Relaxed structures: P63/mmc Hf(0001) on Fddd TiSi2(001)

9 cells of Hf(0001) on 4 of TiSi2(001), with [2-1-10] along [110]; the film is strained by +0.1% and −0.5% in the plane and +0.1% along its normal. The learned potential PET-MAD placed the film on the substrate, for up to three pairs of terminations. DFT then relaxed up to 6 Å on each side of the interface, with the rest of the substrate held and the rest of the film rigid, and the same atoms of each slab alone.

The interface (Hf45Si48Ti24), relaxed in r2SCAN+rVV10:
117
Lattice="9.513 0 0 4.7149 8.2623 0 0 0 38.4" pbc="T T F"
Si 2.381 1.488 7.692
Si 7.138 1.488 7.692
Si 4.732 2.642 7.694
Si 9.489 2.642 7.694
Ti 7.11 4.13 7.67
Ti 11.866 4.13 7.67
Si 4.739 5.619 7.692
Si 9.495 5.619 7.692
Si 7.09 6.773 7.694
Si 11.846 6.773 7.694
Ti 9.467 8.261 7.67
Ti 14.224 8.261 7.67
Ti 2.377 -0.001 9.773
Ti 7.134 -0.001 9.773
Si 4.777 1.376 9.801
Si 9.534 1.376 9.801
Si 2.334 2.752 9.799
Si 7.091 2.752 9.799
Ti 4.735 4.131 9.773
Ti 9.491 4.131 9.773
Si 7.135 5.507 9.801
Si 11.891 5.507 9.801
Si 4.692 6.883 9.799
Si 9.448 6.883 9.799
Si 1.158 0.661 11.905
Si 5.915 0.661 11.905
Ti 3.556 2.065 11.908
Ti 8.313 2.065 11.908
Si 5.951 3.47 11.905
Si 10.708 3.47 11.905
Si 3.515 4.792 11.905
Si 8.272 4.792 11.905
Ti 5.913 6.197 11.908
Ti 10.67 6.197 11.908
Si 8.309 7.601 11.905
Si 13.065 7.601 11.905
Si 3.505 0.675 13.998
Si 8.283 0.684 14.019
Ti 1.18 2.067 13.997
Ti 5.907 2.066 14.049
Si 8.299 3.479 14.028
Si 10.685 4.782 14.027
Ti 3.561 6.196 14.05
Ti 8.289 6.195 13.995
Si 5.961 7.589 14
Si 10.7 7.576 14.015
Si 3.603 3.476 14.088
Si 5.866 4.789 14.091
Ti 4.766 0.076 16.057
Si 2.397 1.42 16.139
Si 9.49 2.778 16.064
Si 9.494 5.477 16.058
Si 7.075 6.849 16.137
Ti 4.71 8.199 16.067
Si 7.169 1.413 16.174
Si 11.824 6.863 16.173
Si 4.708 2.726 16.289
Ti 7.118 4.134 16.274
Ti 11.867 4.136 16.273
Si 4.761 5.542 16.289
Si 9.486 6.874 17.938
Si 9.499 1.403 17.968
Ti 2.376 0 18.222
Ti 9.493 4.129 18.231
Ti 7.133 0.003 18.256
Ti 4.733 4.134 18.384
Si 4.761 1.185 18.468
Si 2.215 2.633 18.507
Si 7.261 2.629 18.524
Si 7.279 5.634 18.52
Si 11.711 5.643 18.528
Si 4.707 7.113 18.483
Hf 9.491 1.434 20.529
Hf 9.493 6.762 20.473
Hf 3.192 1.403 20.73
Hf 6.275 6.846 20.727
Hf 6.282 1.41 20.761
Hf 7.85 4.139 20.796
Hf 11.139 4.124 20.792
Hf 12.697 6.838 20.763
Hf 4.744 4.133 21.09
Hf 1.567 2.273 23.225
Hf 7.937 2.275 23.227
Hf 9.503 5.074 23.233
Hf 4.735 7.825 23.229
Hf 7.941 7.765 23.234
Hf 4.749 2.259 23.329
Hf 3.127 5.061 23.337
Hf 6.353 5.071 23.328
Hf 11.032 7.772 23.25
Hf 3.168 1.369 25.771
Hf 6.338 1.369 25.771
Hf 9.509 1.369 25.771
Hf 4.739 4.123 25.771
Hf 7.91 4.123 25.771
Hf 11.081 4.123 25.771
Hf 6.311 6.877 25.771
Hf 9.482 6.877 25.771
Hf 12.653 6.877 25.771
Hf 1.585 2.29 28.335
Hf 4.756 2.29 28.335
Hf 7.927 2.29 28.335
Hf 3.156 5.044 28.335
Hf 6.327 5.044 28.335
Hf 9.498 5.044 28.335
Hf 4.728 7.798 28.335
Hf 7.899 7.798 28.335
Hf 11.07 7.798 28.335
Hf 3.166 1.369 30.759
Hf 6.337 1.369 30.759
Hf 9.508 1.369 30.759
Hf 4.737 4.123 30.759
Hf 7.908 4.123 30.759
Hf 11.079 4.123 30.759
Hf 6.309 6.877 30.759
Hf 9.48 6.877 30.759
Hf 12.651 6.877 30.759

The strained slab of P63/mmc Hf(0001) alone (Hf45), relaxed in r2SCAN+rVV10:
45
Lattice="9.513 0 0 4.7149 8.2623 0 0 0 23.04" pbc="T T F"
Hf 3.195 1.398 6.589
Hf 6.367 1.398 6.589
Hf 9.537 1.398 6.59
Hf 4.767 4.153 6.589
Hf 7.938 4.151 6.59
Hf 11.11 4.152 6.589
Hf 6.339 6.906 6.589
Hf 9.51 6.907 6.589
Hf 12.681 6.905 6.59
Hf 1.601 2.313 8.955
Hf 4.772 2.313 8.954
Hf 7.943 2.313 8.956
Hf 3.173 5.067 8.956
Hf 6.344 5.067 8.955
Hf 9.515 5.067 8.954
Hf 4.745 7.821 8.955
Hf 7.915 7.822 8.956
Hf 11.086 7.822 8.955
Hf 3.168 1.381 11.52
Hf 6.339 1.381 11.52
Hf 9.51 1.381 11.52
Hf 4.74 4.135 11.52
Hf 7.911 4.135 11.52
Hf 11.082 4.135 11.52
Hf 6.312 6.889 11.52
Hf 9.483 6.889 11.52
Hf 12.654 6.889 11.52
Hf 1.586 2.302 14.084
Hf 4.757 2.302 14.084
Hf 7.928 2.302 14.084
Hf 3.157 5.056 14.084
Hf 6.328 5.056 14.084
Hf 9.499 5.056 14.084
Hf 4.729 7.811 14.084
Hf 7.9 7.811 14.084
Hf 11.071 7.811 14.084
Hf 3.167 1.382 16.508
Hf 6.338 1.382 16.508
Hf 9.509 1.382 16.508
Hf 4.738 4.136 16.508
Hf 7.909 4.136 16.508
Hf 11.08 4.136 16.508
Hf 6.31 6.89 16.508
Hf 9.481 6.89 16.508
Hf 12.652 6.89 16.508
